Relaxed surfaces of Tl2Cu2SnS4 (Ibam)

Miller indices refer to the conventional cell with roughly a = 5.2 Å, b = 11.2 Å, c = 13.3 Å. A slab's termination, or an adsorbate's site, needn't be the most stable one. Unless it was free, the lattice is the bulk crystal's, which may come from another functional.

A (001) slab (8 Cu, 16 S, 4 Sn and 8 Tl atoms), relaxed in PBEsol:
36
Lattice="5.196 0 0 0 11.3389 0 0 0 27.7916" pbc="T T F"
Tl 1.531 1.699 7.68
Tl 1.067 7.368 7.68
S 1.209 4.507 8.981
S 1.389 10.177 8.981
S 4.018 1.739 9.186
S 3.776 7.409 9.186
Sn 5.14 0.006 10.472
Cu 0.241 3.206 10.542
Sn 2.654 5.675 10.472
Cu 2.357 8.875 10.542
Cu 2.805 2.545 10.906
Cu 4.989 8.215 10.906
S 1.151 1.548 11.974
S 3.898 4.27 11.999
S 1.448 7.218 11.974
S 3.896 9.939 11.999
Tl 3.881 1.369 13.907
Tl 1.283 4.3 13.884
Tl 3.913 7.039 13.907
Tl 1.315 9.97 13.884
S 1.3 1.399 15.792
S 3.749 4.121 15.818
S 1.298 7.069 15.792
S 4.046 9.79 15.818
Cu 0.207 3.124 16.885
Cu 2.391 8.793 16.885
Cu 2.839 2.463 17.25
Cu 4.955 8.133 17.25
Sn 2.542 5.664 17.32
Sn 0.056 11.333 17.32
S 1.42 3.93 18.605
S 1.178 9.599 18.605
S 3.807 1.162 18.811
S 3.987 6.831 18.811
Tl 4.129 3.971 20.111
Tl 3.665 9.64 20.111

A (110) slab (12 Cu, 24 S, 6 Sn and 12 Tl atoms), relaxed in PBEsol with the first 18 atoms held:
54
Lattice="9.1502 0 0 -0.6493 9.1271 0 0 0 27.4494" pbc="T T F"
Tl 6.555 7.038 11.924
S 3.588 1.063 11.977
S 0.806 3.654 11.977
Cu 7.574 3.219 12.446
Cu 2.674 7.783 12.446
Tl 4.012 4.308 13.072
S 7.564 1.085 13.226
S 0.546 7.622 13.226
Sn 5.225 0.698 13.725
Sn 0.325 5.261 13.725
S 7.137 4.874 14.223
S 4.355 7.465 14.223
Tl 1.538 1.651 14.377
Cu 7.127 2.74 15.003
Cu 2.227 7.303 15.003
S 4.744 2.305 15.472
S 1.963 4.896 15.472
Tl 7.496 8.049 15.526
Tl 8.133 8.732 7.116
S 5.109 2.744 7.248
S 2.374 5.291 7.248
Tl 5.277 5.665 8.121
S 2.417 0.096 8.216
Cu 4.472 0.779 8.223
S -0.075 2.418 8.216
Cu 0.459 4.516 8.223
Sn 6.775 2.353 8.914
Sn 1.866 6.925 8.914
S 8.643 6.392 9.252
S 5.763 9.075 9.252
Tl 2.969 3.188 9.455
Cu 8.496 4.597 10.537
Cu 3.982 8.801 10.537
S 6.27 3.904 10.707
S 3.45 6.531 10.707
Tl 0.563 0.604 10.755
S 8.431 2.055 16.742
Tl 4.988 5.355 16.695
S 1.451 8.555 16.742
Cu 6.204 1.362 16.912
Cu 0.919 6.285 16.912
Tl 2.581 2.771 17.994
S 8.288 6.011 18.197
S 5.408 8.694 18.197
Sn 7.925 3.606 18.535
Sn 3.035 8.161 18.535
Cu 5.091 1.443 19.227
S 5.626 3.541 19.233
Cu 1.078 5.18 19.227
S 3.133 5.863 19.233
Tl 0.274 0.294 19.329
S 3.176 0.668 20.202
S 0.441 3.216 20.202
Tl 5.918 6.354 20.334

A (011) slab (8 Cu, 16 S, 4 Sn and 8 Tl atoms), relaxed in PBEsol:
36
Lattice="5.196 0 0 2.598 8.7736 0 0 0 31.539" pbc="T T F"
S 6.531 8.768 7.077
Cu 2.563 1.32 7.993
Tl 6.201 6.013 8.276
Sn 5.212 0.405 9.071
S 1.213 2.53 9.086
S 3.729 7.045 9.566
Tl 3.75 3.812 10.601
S 3.997 0.498 11.224
Cu 5.161 7.516 11.287
S 6.421 5.381 11.545
Cu 2.569 7.234 11.674
Tl 1.324 1.86 12.398
S 3.969 7.511 13.444
Sn 5.212 5.433 13.632
S 3.965 3.364 13.8
Tl 3.939 0.128 14.688
Cu 2.596 3.754 15.556
S 6.442 5.575 15.704
S 1.352 1.657 15.835
Cu 5.198 3.479 15.983
Tl 3.855 7.105 16.851
S 3.829 3.868 17.739
Sn 2.582 1.799 17.907
S 6.423 8.495 18.095
Tl 6.47 5.373 19.141
Cu 2.627 8.772 19.865
S 1.373 1.852 19.994
S 3.797 6.735 20.315
Cu 5.231 8.49 20.252
Tl 4.044 3.42 20.938
S 4.065 0.188 21.973
S 6.581 4.702 22.453
Sn 2.582 6.827 22.468
Tl 1.593 1.219 23.263
Cu 5.231 5.913 23.546
S 3.861 7.238 24.462

A (112) slab (12 Cu, 24 S, 6 Sn and 12 Tl atoms), relaxed in PBEsol with the first 18 atoms held:
54
Lattice="9.1502 0 0 3.6 11.1698 0 0 0 26.644" pbc="T T F"
S 9.871 4.245 11.724
Tl 6.73 5.659 11.925
S 3.613 6.95 12.081
Cu 2.849 4.819 12.277
Cu 9.225 10.404 12.277
S 8.788 8.019 12.728
Tl 5.663 9.294 12.864
S 11.607 10.569 12.895
Sn 4.751 2.648 13.322
Sn 11.126 8.233 13.322
S 4.27 0.313 13.749
Tl 1.064 1.588 13.78
S 7.09 2.863 13.916
Cu 6.653 0.478 14.367
Cu 3.878 6.063 14.367
S 3.114 3.931 14.563
Tl 9.147 5.223 14.719
S 6.006 6.636 14.92
S 2.966 0.256 7.203
S 2.095 3.864 7.917
Tl 5.02 2.145 8.042
Cu 2.039 1.813 8.568
S 9.867 7.355 8.87
S 7.326 4.673 8.995
Tl 4.19 5.797 9.103
Cu 7.604 6.94 9.239
Sn 9.702 4.979 9.379
Sn 6.817 10.476 9.365
S 5.987 8.255 9.831
Tl 12.135 9.468 9.946
S 9.118 10.844 10.06
S 1.521 0.685 10.553
Cu 9.129 8.528 10.567
Tl 7.661 2.117 10.827
Cu 2.298 2.737 10.902
S 4.463 3.402 11.032
S 11.414 7.479 15.612
Cu 4.429 8.145 15.742
Tl 8.217 8.765 15.817
Cu 6.748 2.354 16.077
S 5.206 10.196 16.091
S 6.759 0.037 16.584
Tl 3.743 1.413 16.698
S 9.89 2.627 16.813
Sn 9.06 0.405 17.279
Sn 6.176 5.903 17.265
Cu 8.273 3.942 17.405
Tl 2.537 5.084 17.541
S 8.551 6.208 17.649
S 6.01 3.527 17.774
Cu 4.688 9.069 18.076
Tl 10.857 8.737 18.602
S 4.632 7.018 18.727
S 3.761 10.626 19.441

A (010) slab (8 Cu, 16 S, 4 Sn and 8 Tl atoms), relaxed in PBEsol:
36
Lattice="5.196 0 0 0 13.3916 0 0 0 25.2697" pbc="T T F"
Cu 0 3.348 8.156
Cu 0 10.044 8.156
S 1.411 1.778 8.274
S 3.785 4.918 8.274
S 3.785 8.474 8.274
S 1.411 11.613 8.274
Tl 4.107 0 8.676
Tl 1.089 6.696 8.676
Sn 2.598 3.348 9.688
Sn 2.598 10.044 9.688
Tl 1.322 0 11.251
S 3.808 1.941 11.275
S 1.388 4.754 11.275
Tl 3.874 6.696 11.251
S 1.388 8.637 11.275
S 3.808 11.45 11.275
Cu 0 3.348 12.396
Cu 0 10.044 12.396
Cu 2.598 3.348 12.874
Cu 2.598 10.044 12.874
Tl 3.92 0 14.019
S 1.21 1.941 13.995
S 3.986 4.754 13.995
Tl 1.276 6.696 14.019
S 3.986 8.637 13.995
S 1.21 11.45 13.995
Sn 0 3.348 15.581
Sn 0 10.044 15.581
Tl 1.509 0 16.593
Tl 3.687 6.696 16.593
S 4.009 1.778 16.996
S 1.187 4.918 16.996
S 1.187 8.474 16.996
S 4.009 11.613 16.996
Cu 2.598 3.348 17.113
Cu 2.598 10.044 17.113

A (101) slab (12 Cu, 24 S, 6 Sn and 12 Tl atoms), relaxed in PBEsol with the first 22 atoms held:
54
Lattice="9.1502 0 0 -2.1246 8.9001 0 0 0 29.8605" pbc="T T F"
S 5.661 8.067 11.925
S 2.112 3.645 12.044
S 0.487 8.748 12.972
S 6.088 4.327 13.091
Tl 5.729 0.945 13.672
Cu 1.848 1.854 13.719
Sn 3.75 4.263 13.719
Cu 5.651 6.672 13.719
Tl 0.063 5.418 13.766
S 3.269 6.553 14.347
S -0.28 2.131 14.466
S 3.529 2.527 15.394
S 7.006 7.006 15.513
Sn 8.649 0.395 16.141
Cu 1.401 2.804 16.141
Cu 4.623 6.886 16.141
Tl 1.062 8.141 16.094
Tl 6.67 3.714 16.188
S 6.311 0.331 16.769
S 0.637 4.81 16.888
S 1.137 1.013 17.816
S 4.613 5.492 17.935
S 3.518 2.387 7.159
S 7.586 3.116 8.206
Sn 5.213 3.144 8.642
Tl 1.472 3.904 8.732
Tl 5.194 8.853 8.702
Cu 3.008 1.286 9.06
S 5.006 5.483 9.32
S 0.948 0.784 9.479
Cu 7.296 4.972 9.503
S 4.958 1.344 10.348
S -0.298 5.93 10.666
Tl 2.63 6.968 11.207
Tl 8.122 2.562 11.282
Sn -1.142 8.105 11.294
Cu 5.743 5.744 11.379
Cu 3.14 1.674 11.576
Cu 0.109 2.985 18.284
Cu 4.532 7.815 18.481
Tl 4.277 2.097 18.579
Sn 2.266 5.454 18.566
Tl -1.506 6.59 18.653
S 1.422 7.628 19.194
S 7.441 3.314 19.512
S 2.301 3.874 20.382
Cu 2.979 8.586 20.357
S 5.268 8.075 20.541
Cu 0.24 3.372 20.8
Tl 1.777 0.754 21.129
Sn 7.186 1.515 21.219
Tl 5.081 4.705 21.158
S 4.813 1.542 21.654
S -0.269 2.271 22.701
